Relaxed structures: P42/mnm IrO2(100) on P63/mmc GaSe(0001)

6 cells of IrO2(100) on 7 of GaSe(0001), with [001] along [1-100]; the film is strained by +3.0% and −1.9% in the plane and +0.0% along its normal. The learned potential PET-MAD placed the film on the substrate, for up to three pairs of terminations. DFT then relaxed up to 6 Å on each side of the interface, with the rest of the substrate held and the rest of the film rigid, and the same atoms of each slab alone.

The interface (42 Ga, 36 Ir, 72 O and 42 Se atoms), relaxed in r2SCAN+rVV10:
192
Lattice="0 6.5082 0 -13.1512 -3.2541 0 0 0 50.4" pbc="T T F"
Se -9.395 -1.081 7.09
Se -5.637 -1.081 7.09
Se -11.274 2.173 7.09
Se -7.516 2.173 7.09
Se -3.759 2.173 7.09
Se -0.001 2.173 7.09
Se -1.88 5.427 7.09
Ga -11.275 -2.167 8.253
Ga -9.396 1.087 8.253
Ga -5.638 1.087 8.253
Ga -1.881 1.087 8.253
Ga -7.517 4.341 8.253
Ga -3.76 4.341 8.253
Ga -0.002 4.341 8.253
Ga -11.271 -2.17 10.694
Ga -9.393 1.085 10.694
Ga -5.635 1.085 10.694
Ga -1.878 1.084 10.694
Ga -7.514 4.339 10.694
Ga -3.756 4.339 10.694
Ga 0.001 4.339 10.694
Se -9.394 -1.085 11.855
Se -5.636 -1.085 11.855
Se -11.273 2.169 11.855
Se -7.515 2.169 11.855
Se -3.757 2.169 11.855
Se 0 2.169 11.855
Se -1.879 5.423 11.855
Se -11.273 -2.169 15.115
Se -9.394 1.085 15.115
Se -5.636 1.085 15.115
Se -1.879 1.085 15.115
Se -7.515 4.339 15.115
Se -3.757 4.339 15.115
Se 0 4.339 15.115
Ga -9.394 -1.085 16.274
Ga -5.636 -1.085 16.274
Ga -11.273 2.169 16.274
Ga -7.515 2.169 16.274
Ga -3.757 2.169 16.274
Ga 0 2.169 16.274
Ga -1.879 5.423 16.274
Ga -9.394 -1.085 18.708
Ga -5.636 -1.085 18.708
Ga -11.273 2.169 18.708
Ga -7.515 2.169 18.708
Ga -3.757 2.169 18.708
Ga 0 2.169 18.708
Ga -1.879 5.423 18.708
Se -11.273 -2.169 19.867
Se -9.394 1.085 19.867
Se -5.636 1.085 19.867
Se -1.879 1.085 19.867
Se -7.515 4.339 19.867
Se -3.757 4.339 19.867
Se 0 4.339 19.867
Se -9.394 -1.085 23.127
Se -5.636 -1.085 23.127
Se -11.273 2.169 23.127
Se -7.515 2.169 23.127
Se -3.757 2.169 23.127
Se 0 2.169 23.127
Se -1.879 5.423 23.127
Ga -7.516 4.307 24.215
Ga -3.756 4.309 24.215
Ga -11.257 -2.174 24.3
Ga -9.408 1.11 24.33
Ga -5.645 1.137 24.339
Ga -1.872 1.116 24.327
Ga -0.008 4.331 24.277
Ga -7.474 4.201 26.596
Ga -3.774 4.288 26.588
Ga -0.069 4.394 26.702
Ga -11.166 -2.22 26.762
Ga -5.648 1.13 26.832
Ga -1.811 1.099 26.807
Ga -9.463 1.164 26.821
Se -5.655 -1.137 27.602
Se -9.185 -1.078 27.733
Se -2.027 5.413 27.754
Se -12.965 -1.028 27.856
Se -11.458 2.199 27.969
Se -3.699 2.208 27.964
Se -7.613 2.197 28.057
O -1.089 0.543 29.712
O -9.929 0.596 29.726
O -5.445 0.564 29.701
O -9.931 3.778 29.73
O -5.47 3.809 29.735
O -1.11 3.837 29.739
Ir -9.055 -1.066 30.409
Ir -8.975 2.192 30.435
Ir -4.574 2.191 30.427
Ir -0.228 2.193 30.412
Ir -4.606 -1.064 30.511
Ir -0.196 5.447 30.486
O -12.435 -2.685 31.216
O -12.441 0.563 31.219
O -8.071 0.553 31.182
O -3.669 0.559 31.233
O -8.073 3.826 31.185
O -3.675 3.825 31.236
O -5.888 -1.065 31.912
O -10.232 2.188 31.919
O -5.85 2.184 31.913
O -1.446 2.188 31.945
O -1.479 5.443 31.915
O -10.217 -1.063 31.958
Ir -6.782 0.564 32.649
Ir -6.781 3.81 32.648
Ir -11.147 -2.689 32.667
Ir -11.147 0.56 32.667
Ir -2.375 0.567 32.673
Ir -2.375 3.81 32.672
O -12.011 -1.066 33.486
O -7.646 -1.068 33.468
O -12.018 2.189 33.475
O -7.641 2.187 33.469
O -3.239 2.188 33.49
O -3.249 5.441 33.478
O -9.825 0.561 34.104
O -5.449 0.56 34.09
O -1.049 0.558 34.105
O -9.825 3.809 34.104
O -5.448 3.81 34.089
O -1.05 3.813 34.103
Ir -8.965 -1.069 34.909
Ir -4.586 -1.069 34.905
Ir -8.966 2.185 34.91
Ir -4.586 2.185 34.906
Ir -0.194 2.185 34.912
Ir -0.195 5.439 34.911
O -12.494 -2.696 35.724
O -12.494 0.558 35.724
O -8.111 0.558 35.724
O -3.727 0.558 35.724
O -8.111 3.812 35.724
O -3.727 3.812 35.724
O -10.304 -1.067 36.325
O -5.92 -1.067 36.325
O -10.304 2.187 36.325
O -5.92 2.187 36.325
O -1.536 2.187 36.325
O -1.536 5.441 36.325
Ir -11.159 -2.69 37.144
Ir -11.159 0.564 37.144
Ir -6.775 0.564 37.144
Ir -2.392 0.564 37.144
Ir -6.775 3.818 37.144
Ir -2.392 3.818 37.144
O -12.008 -1.064 37.977
O -7.624 -1.064 37.977
O -12.008 2.19 37.977
O -7.624 2.19 37.977
O -3.24 2.19 37.977
O -3.24 5.444 37.977
O -9.813 0.564 38.557
O -5.429 0.564 38.557
O -1.046 0.564 38.557
O -9.813 3.818 38.557
O -5.429 3.818 38.557
O -1.046 3.818 38.557
Ir -8.965 -1.063 39.397
Ir -4.582 -1.063 39.397
Ir -8.965 2.191 39.397
Ir -4.582 2.191 39.397
Ir -0.198 2.191 39.397
Ir -0.198 5.446 39.397
O -12.487 -2.69 40.222
O -12.487 0.564 40.222
O -8.103 0.564 40.222
O -3.719 0.564 40.222
O -8.103 3.818 40.222
O -3.719 3.818 40.222
O -10.292 -1.064 40.808
O -5.908 -1.064 40.808
O -10.292 2.19 40.808
O -5.908 2.19 40.808
O -1.524 2.19 40.808
O -1.524 5.444 40.808
Ir -11.202 -2.691 41.631
Ir -11.202 0.563 41.631
Ir -6.819 0.563 41.631
Ir -2.435 0.563 41.631
Ir -6.819 3.817 41.631
Ir -2.435 3.817 41.631
O -11.775 -1.064 42.584
O -7.392 -1.064 42.584
O -11.775 2.19 42.584
O -7.392 2.19 42.584
O -3.008 2.19 42.584
O -3.008 5.444 42.584

The strained slab of P42/mnm IrO2(100) alone (36 Ir and 72 O atoms), relaxed in r2SCAN+rVV10:
108
Lattice="0 6.5082 0 -13.1512 -3.2541 0 0 0 26.88" pbc="T T F"
O -9.733 0.53 6.956
O -5.35 0.53 6.956
O -0.966 0.53 6.956
O -9.733 3.784 6.956
O -5.35 3.784 6.956
O -0.966 3.784 6.956
Ir -9.052 -1.097 7.851
Ir -4.668 -1.097 7.852
Ir -9.052 2.157 7.852
Ir -4.668 2.157 7.852
Ir -0.284 2.157 7.851
Ir -0.285 5.411 7.852
O -12.532 -2.724 8.657
O -12.532 0.53 8.657
O -8.148 0.53 8.657
O -3.764 0.53 8.657
O -8.148 3.784 8.657
O -3.764 3.784 8.657
O -10.33 -1.096 9.282
O -5.947 -1.097 9.282
O -10.33 2.158 9.282
O -5.946 2.158 9.282
O -1.563 2.158 9.282
O -1.563 5.412 9.282
Ir -11.212 -2.723 10.077
Ir -11.212 0.531 10.077
Ir -6.828 0.53 10.077
Ir -2.445 0.53 10.077
Ir -6.829 3.784 10.077
Ir -2.445 3.784 10.077
O -12.056 -1.097 10.909
O -7.672 -1.097 10.909
O -12.056 2.157 10.909
O -7.672 2.157 10.909
O -3.288 2.157 10.909
O -3.288 5.411 10.909
O -9.861 0.531 11.499
O -5.478 0.531 11.499
O -1.094 0.531 11.499
O -9.861 3.785 11.499
O -5.478 3.785 11.499
O -1.094 3.785 11.499
Ir -9.015 -1.097 12.326
Ir -4.631 -1.097 12.326
Ir -9.015 2.158 12.326
Ir -4.631 2.158 12.326
Ir -0.247 2.158 12.326
Ir -0.247 5.412 12.326
O -12.545 -2.723 13.142
O -12.545 0.531 13.142
O -8.162 0.531 13.142
O -3.778 0.531 13.142
O -8.162 3.785 13.142
O -3.778 3.785 13.142
O -10.355 -1.094 13.743
O -5.971 -1.094 13.743
O -10.355 2.16 13.743
O -5.971 2.16 13.743
O -1.587 2.16 13.743
O -1.587 5.414 13.743
Ir -11.21 -2.717 14.562
Ir -11.21 0.537 14.562
Ir -6.826 0.537 14.562
Ir -2.443 0.537 14.562
Ir -6.826 3.791 14.562
Ir -2.443 3.791 14.562
O -12.059 -1.091 15.395
O -7.675 -1.091 15.395
O -12.059 2.163 15.395
O -7.675 2.163 15.395
O -3.291 2.163 15.395
O -3.291 5.417 15.395
O -9.864 0.536 15.975
O -5.48 0.536 15.975
O -1.097 0.536 15.975
O -9.864 3.791 15.975
O -5.48 3.791 15.975
O -1.097 3.791 15.975
Ir -9.016 -1.09 16.814
Ir -4.633 -1.09 16.814
Ir -9.016 2.164 16.814
Ir -4.633 2.164 16.814
Ir -0.249 2.164 16.814
Ir -0.249 5.418 16.814
O -12.538 -2.718 17.639
O -12.538 0.536 17.639
O -8.154 0.536 17.639
O -3.77 0.536 17.639
O -8.154 3.79 17.639
O -3.77 3.79 17.639
O -10.343 -1.091 18.225
O -5.959 -1.091 18.225
O -10.343 2.163 18.225
O -5.959 2.163 18.225
O -1.575 2.163 18.225
O -1.575 5.417 18.225
Ir -11.253 -2.719 19.049
Ir -11.253 0.535 19.049
Ir -6.87 0.535 19.049
Ir -2.486 0.535 19.049
Ir -6.87 3.789 19.049
Ir -2.486 3.789 19.049
O -11.826 -1.091 20.001
O -7.443 -1.091 20.001
O -11.826 2.163 20.001
O -7.443 2.163 20.001
O -3.059 2.163 20.001
O -3.059 5.417 20.001
